Relaxed structures: Sb2Te2Se on MoSi2N4

In the stack, the two sheets are strained by up to about 3% to share a cell.

The stack (Mo9N36Sb8Se4Si18Te8), relaxed in r2SCAN+rVV10:
83
Lattice="8.5248 0 0 -4.2624 7.3827 0 0 0 31.5423" pbc="T T F"
N 1.421 0.82 6.966
N 4.262 0.82 6.966
N 7.104 0.82 6.966
N 0 3.281 6.966
N 2.842 3.281 6.966
N 5.683 3.281 6.966
N -1.421 5.742 6.966
N 1.421 5.742 6.966
N 4.262 5.742 6.966
Si 0 1.641 7.483
Si 2.842 1.641 7.483
Si 5.683 1.641 7.483
Si -1.421 4.102 7.483
Si 1.421 4.102 7.483
Si 4.262 4.101 7.483
Si -2.842 6.563 7.483
Si 0 6.563 7.483
Si 2.842 6.562 7.483
N 0 1.64 9.216
N 2.842 1.641 9.217
N 5.683 1.641 9.216
N -1.421 4.101 9.215
N 1.421 4.101 9.216
N 4.262 4.101 9.216
N -2.842 6.563 9.216
N 0 6.563 9.216
N 2.842 6.562 9.216
Mo 0 0 10.479
Mo 2.841 0 10.479
Mo 5.684 0 10.479
Mo -1.421 2.46 10.478
Mo 1.421 2.461 10.479
Mo 4.262 2.461 10.48
Mo -2.842 4.922 10.478
Mo 0 4.922 10.477
Mo 2.842 4.922 10.479
N 0 1.64 11.742
N 2.841 1.641 11.744
N 5.683 1.64 11.743
N -1.421 4.101 11.737
N 1.422 4.102 11.74
N 4.262 4.102 11.743
N -2.843 6.563 11.742
N 0.001 6.563 11.74
N 2.842 6.563 11.744
Si 0 1.64 13.475
Si 2.841 1.641 13.477
Si 5.683 1.64 13.476
Si -1.421 4.101 13.468
Si 1.421 4.102 13.471
Si 4.262 4.102 13.476
Si -2.842 6.563 13.475
Si 0 6.563 13.471
Si 2.842 6.563 13.477
N 1.42 0.82 13.994
N 4.263 0.819 13.994
N 7.104 0.821 13.995
N -0.001 3.283 13.981
N 2.841 3.282 13.994
N 5.685 3.282 13.988
N -1.42 5.741 13.981
N 1.419 5.741 13.987
N 4.263 5.742 13.995
Te 0.312 2.625 17.532
Te 4.571 2.63 17.53
Te -1.825 6.327 17.532
Te 2.446 6.325 17.531
Sb 0.31 0.17 19.242
Sb 4.572 0.172 19.243
Sb -1.823 3.86 19.243
Sb 2.443 3.86 19.243
Se 2.444 1.401 21.016
Se 6.7 1.402 21.017
Se 0.309 5.09 21.016
Se 4.573 5.087 21.017
Sb 0.31 2.632 22.792
Sb 4.573 2.631 22.789
Sb -1.82 6.322 22.792
Sb 2.441 6.322 22.792
Te 0.31 0.17 24.501
Te 4.573 0.169 24.501
Te -1.82 3.862 24.5
Te 2.441 3.862 24.501
